Relaxed structures: amorphous Zr58Si27Ti15

A learned potential made each cell by melting and quenching, and DFT then relaxed it at 0 K.

A cell of the glass, with its volume free (27 Si, 15 Ti and 58 Zr atoms), relaxed in r2SCAN:
100
Lattice="12.5554 0 0 0 12.5554 0 0 0 12.5554" pbc="T T T"
Si 0.808 5.464 0.048
Zr 8.071 5.598 0.007
Zr 8.798 2.527 0.231
Zr 9.537 9.603 0.181
Ti 12.338 8.027 0.255
Si 12.198 10.646 0.331
Zr 5.183 5.661 0.617
Zr 10.898 5.23 0.802
Zr 6.715 8.664 1.186
Zr 2.238 10.08 1.233
Zr 0.635 0.564 1.384
Si 11.147 2.324 1.375
Si 2.778 5.606 1.548
Zr 7.266 12.062 1.527
Ti 3.552 3.192 1.831
Si 4.863 10.623 1.982
Zr 0.835 3.764 2.179
Zr 10.361 12.2 2.188
Zr 3.6 0.461 2.439
Si 6.934 6.221 2.565
Zr 6.218 3.154 2.651
Si 8.461 1.537 2.836
Zr 0.773 6.793 2.839
Zr 4.218 7.965 2.802
Zr 11.678 9.505 2.844
Si 8.708 9.887 2.761
Zr 9.03 4.168 2.889
Zr 9.639 7.16 3.15
Ti 1.06 11.709 3.496
Si 1.785 9.1 3.655
Si 1.498 1.764 3.768
Si 11.501 5.006 3.804
Zr 3.676 5.335 4.061
Ti 6.426 10.242 4.092
Zr 11.305 2.05 4.34
Ti 7.169 8.061 4.353
Zr 5.916 0.417 4.504
Zr 3.523 10.768 4.743
Si 11.446 11.837 4.737
Zr 8.763 12.242 4.75
Zr 3.895 2.624 4.827
Ti 7.905 2.596 5.05
Zr 6.771 5.146 5.135
Zr 9.875 9.578 5.256
Ti 0.899 4.304 5.501
Zr 11.699 7.218 5.636
Zr 2.271 7.325 5.842
Si 8.867 7.107 5.946
Zr 0.562 10.004 5.876
Zr 5.02 8.076 6.032
Zr 1.246 0.486 6.124
Zr 10.029 4.61 6.063
Si 5.6 10.937 6.538
Si 5.901 2.371 6.627
Si 9.663 1.936 6.7
Si 2.31 2.758 7.163
Zr 4.397 4.616 7.267
Zr 7.857 9.507 7.307
Zr 4.073 0.436 7.351
Zr 10.824 12.191 7.402
Zr 7.539 0.321 7.487
Ti 6.94 6.616 7.685
Si 11.108 9.554 7.721
Zr 12.107 2.72 7.793
Si 12.048 5.55 7.837
Zr 3.237 9.814 7.811
Zr 7.763 3.784 7.928
Ti 0.615 8.003 8.228
Zr 9.983 7.226 8.445
Si 5.61 8.535 8.733
Ti 0.813 11.209 8.716
Zr 3.379 7.072 8.822
Zr 1.733 4.64 9.057
Zr 5.948 11.205 9.341
Zr 5.542 2.124 9.394
Zr 9.577 1.77 9.509
Si 12.228 0.784 9.665
Zr 2.408 1.703 9.692
Ti 8.913 11.001 9.706
Si 8.101 5.783 9.765
Si 3.217 11.588 9.788
Zr 10.402 4.473 10.119
Zr 5.451 5.394 10.146
Ti 12.51 6.519 10.443
Zr 11.352 9.522 10.409
Zr 7.617 8.279 10.525
Si 7.593 3.508 10.64
Zr 1.631 9.378 10.761
Ti 7.557 0.526 11.114
Zr 4.567 9.284 11.299
Si 10.171 7.123 11.37
Ti 1.257 12.217 11.423
Zr 0.143 2.821 11.535
Ti 2.993 4.276 11.719
Si 7.114 10.623 11.732
Zr 10.609 0.095 11.759
Zr 2.718 7.164 11.94
Zr 4.643 12.185 12.08
Zr 5.451 2.672 12.291
Si 2.697 1.721 12.429

A cell of the glass, with its volume free (27 Si, 15 Ti and 58 Zr atoms), relaxed in r2SCAN:
100
Lattice="12.541 0 0 0 12.541 0 0 0 12.541" pbc="T T T"
Zr 3.026 11.308 0.297
Ti 9.232 9.616 0.428
Zr 12.096 10.765 0.437
Zr 10.24 0.687 0.55
Ti 5.354 2.294 0.66
Zr 3.133 8.206 0.697
Si 0.461 8.265 0.691
Si 2.877 1.359 0.9
Zr 8.044 6.739 0.99
Zr 6.065 9.717 1.217
Zr 0.162 2.102 1.466
Zr 8.114 2.615 1.521
Si 5.438 7.171 1.677
Zr 7.91 12.047 1.745
Zr 10.69 7.7 1.845
Ti 6.017 4.641 1.898
Ti 10.787 4.58 1.948
Si 1.001 4.411 2.204
Zr 3.302 5.755 2.283
Zr 5.018 0.094 2.652
Si 3.675 10.306 2.708
Zr 1.05 9.605 3.019
Zr 1.854 12.508 3.04
Zr 3.262 2.912 3.142
Si 8.277 4.741 3.174
Zr 10.961 11.341 3.243
Zr 0.489 6.764 3.317
Zr 8.622 9.333 3.675
Si 12.154 1.203 3.913
Zr 9.82 2.565 3.894
Zr 6.779 6.933 3.971
Zr 6.371 2.352 4.057
Zr 3.827 8.004 4.059
Si 11.162 8.654 4.349
Ti 6.014 10.184 4.319
Si 4.868 4.858 4.413
Ti 0.007 3.805 4.459
Zr 8.573 12.363 4.608
Zr 9.925 6.155 4.79
Si 3.824 0.939 4.948
Si 0.418 11.531 5.285
Zr 3.11 10.829 5.389
Zr 2.419 5.53 5.517
Zr 7.346 4.469 5.902
Zr 0.696 8.637 6.015
Ti 10.994 0.712 6.111
Zr 1.376 1.614 6.065
Zr 6.127 0.026 6.193
Si 12.386 5.942 6.182
Si 8.349 1.977 6.295
Si 7.837 10.379 6.291
Zr 4.069 3.214 6.449
Zr 10.504 10.343 6.504
Zr 10.684 3.701 6.638
Ti 5.005 6.146 6.722
Si 3.15 7.904 6.703
Zr 7.711 7.675 6.797
Zr 5.37 9.603 7.256
Si 1.065 4.071 7.608
Si 8.994 5.503 7.739
Zr 10.691 7.554 7.722
Zr 3.906 0.081 7.852
Zr 0.544 11.92 8.006
Zr 8.927 0.042 8.13
Zr 6.137 2.294 8.314
Zr 2.62 9.875 8.304
Zr 1.144 6.792 8.641
Si 12.474 9.318 8.626
Zr 11.871 2.027 8.684
Ti 8.946 3.122 8.8
Zr 6.48 5.185 8.918
Zr 2.258 1.903 9.011
Ti 8.144 9.786 8.953
Ti 3.546 4.702 9.111
Si 6.379 12.054 9.078
Ti 3.887 7.479 9.187
Si 6.335 7.93 9.256
Zr 11.169 5.126 9.499
Zr 10.863 11.026 9.989
Zr 8.658 6.894 10.156
Si 2.576 11.832 10.161
Ti 1.015 3.953 10.309
Si 10.038 1.085 10.432
Zr 4.919 10.17 10.526
Si 5.279 3.6 10.877
Zr 1.617 9.171 10.859
Ti 4.182 1.138 10.999
Zr 7.351 1.573 11.042
Si 2.591 6.256 11.019
Zr 11.253 8.152 11.011
Zr 0.572 0.835 11.325
Zr 8.157 11.408 11.296
Si 7.207 8.759 11.493
Zr 7.951 4.305 11.6
Zr 5.422 6.445 11.597
Ti 10.99 3.194 11.749
Si 10.252 5.747 12.181
Zr 2.905 3.815 12.381
Zr 0.361 5.745 12.499
Si 5.747 12.212 12.512

A cell of the glass, with its volume free (27 Si, 15 Ti and 58 Zr atoms), relaxed in r2SCAN:
100
Lattice="12.551 0 0 0 12.551 0 0 0 12.551" pbc="T T T"
Zr 5.003 11.379 0.213
Zr 9.026 5.301 0.431
Zr 9.692 8.334 0.377
Si 4.905 2.951 0.526
Si 0.624 0.088 0.636
Zr 4.057 5.636 0.768
Si 8.56 2.61 0.999
Zr 4.973 8.603 1.022
Si 2.388 3.507 1.206
Zr 10.541 0.701 1.308
Zr 3.237 0.925 1.37
Zr 2.27 10.492 1.4
Zr 6.513 0.999 1.7
Zr 7.614 10.322 1.72
Zr 6.66 4.471 1.945
Si 10.352 10.421 1.969
Si 2.631 7.774 2.097
Zr 11.01 3.722 2.17
Zr 1.045 5.635 2.333
Zr 12.441 8.555 2.274
Si 10.578 6.58 2.496
Ti 7.599 6.991 2.679
Ti 0.924 1.833 2.773
Ti 12.451 11.446 2.879
Zr 4.277 3.353 3.211
Zr 4.651 11.238 3.398
Si 6.224 8.962 3.67
Si 2.173 12.121 3.674
Zr 8.118 2.592 3.906
Zr 4.496 6.796 3.969
Zr 9.4 8.746 3.965
Zr 10.005 12.022 4.234
Si 5.775 1.072 4.341
Zr 1.995 9.334 4.272
Ti 7.263 11.369 4.358
Zr 9.464 5.185 4.6
Zr 11.263 2.212 4.705
Si 6.648 5.108 4.72
Si 11.829 9.741 4.911
Zr 0.921 4.182 4.961
Zr 11.956 6.976 5.115
Zr 2.969 1.624 5.307
Si 3.538 4.587 5.499
Ti 7.195 7.517 5.56
Zr 0.268 12.21 5.649
Si 2.958 11.455 6.128
Ti 2.186 6.681 6.237
Zr 4.604 9.149 6.196
Zr 5.604 2.942 6.318
Zr 7.958 0.712 6.447
Si 9.36 3.017 6.425
Ti 5.374 12.192 6.478
Si 7.066 10.181 6.569
Si 9.513 6.816 6.781
Zr 9.725 10.564 6.766
Si 0.702 2.293 6.895
Zr 1.286 9.435 6.981
Zr 5.032 6.199 7.214
Zr 11.375 4.579 7.34
Zr 7.75 4.859 7.524
Zr 11.031 0.993 7.591
Zr 2.57 3.973 7.927
Zr 11.328 8.331 7.993
Si 11.962 11.084 8.25
Ti 1.375 0.133 8.357
Zr 4.024 1.26 8.379
Si 3.09 7.996 8.363
Zr 7.662 8.325 8.435
Ti 6.798 1.721 8.92
Si 5.241 3.876 8.878
Ti 6.722 11.348 8.909
Si 8.938 0.044 8.961
Zr 3.829 10.883 8.963
Zr 0.751 6.454 9.124
Zr 9.493 2.886 9.282
Ti 0.406 2.514 9.599
Si 6.541 6.102 9.611
Zr 1.073 9.791 9.865
Zr 9.908 10.094 9.916
Zr 9.521 6.308 9.955
Si 11.602 4.558 10.114
Zr 3.78 5.821 10.201
Zr 4.967 8.405 10.215
Zr 11.502 0.209 10.682
Si 11.686 8.08 10.744
Zr 3.177 2.873 10.909
Zr 5.211 0.816 11.065
Ti 2.256 12.437 11.117
Zr 6.909 3.743 11.228
Zr 7.247 9.954 11.321
Zr 8.167 0.633 11.468
Si 3.168 9.942 11.521
Ti 1.441 4.822 11.594
Ti 10.489 2.942 11.845
Zr 1.744 7.599 12.102
Zr 6.993 6.925 12.177
Zr 12.187 10.245 12.44
Si 9.588 11.103 12.366
Ti 0.417 2.453 12.501
Zr 11.663 5.959 12.513

A cell of the glass, with its volume free (27 Si, 15 Ti and 58 Zr atoms), relaxed in r2SCAN:
100
Lattice="12.546 0 0 0 12.546 0 0 0 12.546" pbc="T T T"
Si 5.429 12.522 0.285
Si 6.221 5.631 0.379
Si 2.808 7.704 0.42
Zr 8.212 7.678 0.531
Zr 6.048 2.73 0.604
Zr 3.538 10.378 0.738
Si 0.939 11.276 0.745
Zr 3.011 1.104 0.803
Zr 1.261 3.761 0.814
Si 10.881 8.251 0.835
Zr 8.545 4.22 1.177
Ti 3.807 5.323 1.188
Zr 6.89 10.402 1.466
Zr 0.559 6.499 1.561
Zr 5.213 7.854 1.882
Zr 11.04 3.341 2.15
Zr 8.826 0.909 2.23
Zr 0.219 9.397 2.469
Zr 11.816 12.509 2.629
Zr 5.46 0.34 2.936
Zr 10.145 6.543 2.919
Ti 6.77 5.388 2.969
Zr 9.71 9.87 2.966
Si 7.683 7.934 3.085
Si 2.136 4.969 3.153
Zr 2.731 8.042 3.221
Si 6.945 2.729 3.277
Si 4.455 10.289 3.322
Zr 2.226 11.837 3.251
Zr 1.17 2.242 3.637
Zr 4.052 3.051 3.556
Si 7.666 11.499 3.989
Ti 9.003 4.071 4.136
Ti 12.246 4.643 4.228
Ti 4.503 5.8 4.168
Si 9.903 12.212 4.481
Zr 5.504 8.391 4.79
Ti 11.089 2.15 5.01
Zr 11.919 10.356 5.143
Zr 0.314 7.268 5.188
Si 0.613 0.187 5.339
Si 10.26 8.25 5.31
Si 5.448 1.567 5.416
Si 10.419 5.835 5.546
Zr 8.056 1.308 5.611
Ti 6.43 4.133 5.562
Zr 7.873 6.754 5.574
Ti 3.089 0.699 5.707
Zr 2.349 4.743 5.816
Si 3.187 7.431 5.848
Zr 2.417 10.033 5.776
Zr 5.536 11.357 5.825
Zr 8.823 10.325 6.276
Ti 9.197 3.821 6.771
Zr 10.855 0.093 7.009
Si 6.681 9.044 7.003
Zr 1.004 2.199 7.13
Zr 4.915 5.947 7.32
Zr 12.23 5.037 7.378
Zr 4.254 2.796 7.466
Si 6.276 0.721 7.764
Ti 4.325 9.117 7.79
Zr 9.725 7.148 7.886
Zr 11.927 8.952 7.906
Si 11.079 2.597 8.002
Zr 0.984 11.605 8.007
Si 7.573 5.542 8.076
Zr 1.847 7.18 8.145
Ti 6.931 3.145 8.253
Zr 3.816 12.111 8.441
Si 2.317 4.389 8.508
Ti 8.773 1.319 8.808
Ti 6.823 11.01 8.753
Zr 9.713 10.927 9.34
Zr 6.954 7.952 9.359
Zr 9.85 4.392 9.492
Si 4.192 7.153 9.546
Si 11.998 6.612 9.737
Zr 11.62 0.694 9.955
Zr 2.231 2.102 10.065
Zr 2.7 9.453 10.072
Si 12.292 10.569 10.22
Zr 0.024 3.747 10.288
Zr 5.2 4.664 10.276
Zr 5.253 1.35 10.376
Zr 10.038 8.343 10.674
Si 7.585 2.844 10.765
Zr 7.993 5.603 10.927
Ti 5.156 10.884 10.898
Ti 2.016 11.877 10.97
Zr 2.217 5.808 11.066
Si 7.739 9.941 11.258
Zr 7.842 0.132 11.574
Zr 5.335 7.965 11.753
Zr 0.497 8.587 11.814
Zr 9.999 2.284 11.982
Si 3.632 3.385 11.998
Zr 10.946 5.7 12.196
Zr 0.208 1.254 12.472
Zr 10.626 10.995 12.491

A cell of the glass, with its volume free (27 Si, 15 Ti and 58 Zr atoms), relaxed in r2SCAN:
100
Lattice="12.5445 0 0 0 12.5445 0 0 0 12.5445" pbc="T T T"
Zr 10.614 5.806 0.091
Si 9.166 8.101 0.102
Si 10.333 0.843 0.313
Zr 8.889 3.235 0.282
Zr 2.834 11.595 0.49
Zr 5.584 4.507 0.6
Zr 0.967 6.615 0.608
Zr 12.196 3.066 0.665
Ti 2.587 3.897 0.79
Si 6.626 1.982 1.029
Zr 9.307 10.748 1.038
Si 1.658 1.372 1.154
Si 0.937 9.692 1.241
Zr 5.908 11.748 1.463
Ti 3.897 6.459 1.67
Zr 6.479 8.538 1.686
Zr 8.303 6.231 1.889
Zr 11.278 8.399 1.985
Zr 3.574 9.3 2.011
Zr 4.17 1.817 2.18
Zr 12.198 12.022 2.191
Zr 8.396 0.507 2.489
Si 9.913 4.308 2.534
Zr 10.807 1.876 2.945
Si 2.171 5.286 3.06
Si 8.889 8.622 3.063
Zr 12.084 5.633 3.159
Si 6.049 5.976 3.227
Ti 1.474 7.774 3.371
Si 7.543 10.651 3.439
Zr 7.534 3.427 3.507
Zr 1.252 2.612 3.565
Zr 2.772 12.28 3.689
Ti 0.597 10.254 3.892
Zr 4.369 3.998 3.958
Ti 6.032 0.851 4.176
Ti 5.165 10.634 4.31
Zr 10.117 10.681 4.427
Si 11.616 8.246 4.598
Zr 4.072 7.137 4.706
Si 2.89 9.619 4.723
Zr 9.37 6.374 4.786
Zr 7.015 8.361 4.94
Zr 11.151 3.66 5.143
Ti 12.247 0.418 5.198
Zr 9.043 1.253 5.405
Ti 3.184 1.939 5.738
Ti 6.346 5.305 5.739
Zr 1.603 4.875 5.763
Si 11.855 6.262 5.943
Si 8.559 3.979 6.213
Zr 7.373 11.567 6.175
Si 12.143 10.415 6.26
Si 4.728 12.448 6.291
Zr 1.237 8.243 6.367
Zr 6.191 2.37 6.696
Si 4.091 4.145 6.719
Zr 2.07 11.567 6.749
Ti 4.467 9.544 6.823
Si 5.745 7.326 7.132
Zr 10.436 8.351 7.1
Si 10.981 1.989 7.24
Zr 10.453 11.965 7.608
Zr 0.974 2.071 7.651
Zr 3.244 6.631 7.793
Zr 11.011 4.719 8.011
Zr 7.547 9.193 8.046
Zr 8.043 5.939 8.141
Zr 8.659 2.17 8.489
Zr 3.934 1.71 8.628
Si 2.533 9.233 8.579
Ti 5.488 11.387 8.662
Ti 2.411 4.186 8.787
Zr 5.343 5.077 8.96
Zr 12.532 10.016 9.048
Si 8.12 11.808 9.093
Zr 0.561 7.069 9.321
Si 9.899 9.811 9.327
Si 0.148 0.146 9.374
Si 6.407 0.986 9.504
Zr 4.991 8.346 9.561
Zr 10.074 7.189 9.913
Zr 2.74 11.635 9.896
Si 9.351 4.532 10.238
Zr 10.998 2.143 10.261
Zr 6.866 3.259 10.725
Zr 0.068 4.62 10.704
Ti 10.223 11.869 10.71
Zr 1.706 2.047 10.899
Si 4.066 3.49 10.877
Zr 3.112 5.952 11.087
Zr 7.881 9.869 11.117
Zr 7.363 6.412 11.34
Zr 2.191 8.958 11.414
Zr 5.071 10.514 11.579
Ti 7.828 0.422 11.703
Zr 4.721 1.06 11.712
Ti 11.279 9.302 11.674
Zr 0.148 11.959 11.935
Si 4.765 7.816 12.231

A cell of the glass, with its volume free (27 Si, 15 Ti and 58 Zr atoms), relaxed in r2SCAN:
100
Lattice="12.5704 0 0 0 12.5704 0 0 0 12.5704" pbc="T T T"
Zr 12.206 2.708 0.337
Ti 7.791 8.827 0.285
Zr 5.823 11.921 0.542
Ti 8.401 1.282 0.619
Zr 11.15 0.217 0.663
Zr 2.707 2.646 0.688
Ti 9.416 4.075 0.801
Zr 10.386 9.475 0.971
Zr 0.744 5.415 1.246
Zr 0.958 10.362 1.22
Si 3.138 12.431 1.183
Zr 7.179 5.888 1.491
Zr 2.668 7.899 1.731
Si 4.909 3.895 1.951
Si 12.42 7.955 1.994
Zr 5.685 9.053 2.153
Zr 8.565 11.384 2.371
Zr 10.117 6.564 2.492
Zr 7.051 2.106 2.604
Si 11.303 4.167 2.637
Si 4.791 6.464 2.579
Zr 1.032 0.463 2.762
Si 8.245 8.599 2.829
Si 11.302 11.462 2.962
Zr 4.07 1.502 3.273
Zr 10.353 1.653 3.267
Si 6.005 11.864 3.339
Si 8.518 4.372 3.399
Ti 0.834 3.012 3.455
Zr 2.82 4.916 3.57
Zr 3.511 10.852 3.565
Zr 1.311 8.992 4.127
Zr 10.547 9.153 4.159
Zr 0.177 6.261 4.258
Zr 5.541 4.506 4.459
Ti 7.954 0.268 4.777
Zr 7.768 6.722 4.849
Zr 4.312 7.854 4.958
Si 6.029 1.948 5.107
Zr 7.149 9.945 5.1
Ti 0.159 11.241 5.098
Si 2.358 0.127 5.236
Zr 10.734 4.141 5.33
Si 10.399 6.839 5.574
Ti 2.894 2.539 5.8
Ti 7.973 3.396 5.789
Si 0.968 4.111 5.761
Si 9.835 1.604 5.894
Zr 4.873 12.345 6.107
Zr 0.011 1.429 6.171
Si 1.857 7.491 6.408
Zr 10.113 11.566 6.53
Zr 12.141 8.869 6.802
Zr 2.426 10.261 6.763
Si 6.337 5.143 6.933
Zr 3.343 5.315 6.887
Si 5.081 9.841 6.892
Ti 5 2.97 7.17
Ti 9.216 8.591 7.15
Zr 7.435 0.971 7.362
Zr 12.111 5.752 7.436
Zr 6.574 7.756 7.505
Si 0.073 11.466 7.735
Zr 8.891 5.66 7.908
Zr 10.105 2.846 8.203
Zr 2.3 0.596 8.306
Zr 7.554 10.686 8.251
Zr 1.047 3.365 8.444
Zr 3.757 8.02 8.48
Si 4.934 0.958 8.708
Ti 6.927 3.216 8.858
Si 10.848 7.491 9.042
Si 9.398 0.068 9.088
Ti 0.938 7.389 9.125
Zr 10.707 10.126 9.3
Si 2.9 5.599 9.54
Zr 4.604 10.902 9.476
Zr 5.572 5.708 9.563
Zr 12.007 0.603 9.827
Ti 3.969 3.185 9.909
Zr 1.467 10.36 9.94
Zr 8.385 7.969 10.132
Zr 6.914 0.613 10.441
Zr 10.781 5.155 10.489
Si 1.716 2.06 10.722
Si 6.87 10.416 10.923
Zr 9.573 2.159 11.037
Zr 1.108 4.745 11.147
Zr 7.847 4.755 11.059
Ti 3.896 0.584 11.205
Zr 2.453 7.742 11.298
Zr 5.353 8.361 11.552
Si 11.949 10.81 11.578
Zr 9.165 11.511 11.605
Zr 11.926 7.883 11.735
Ti 1.292 12.551 12.033
Zr 5.864 2.772 12.312
Si 3.393 10.437 12.265
Zr 4.005 5.472 12.438
Si 9.386 6.696 12.413
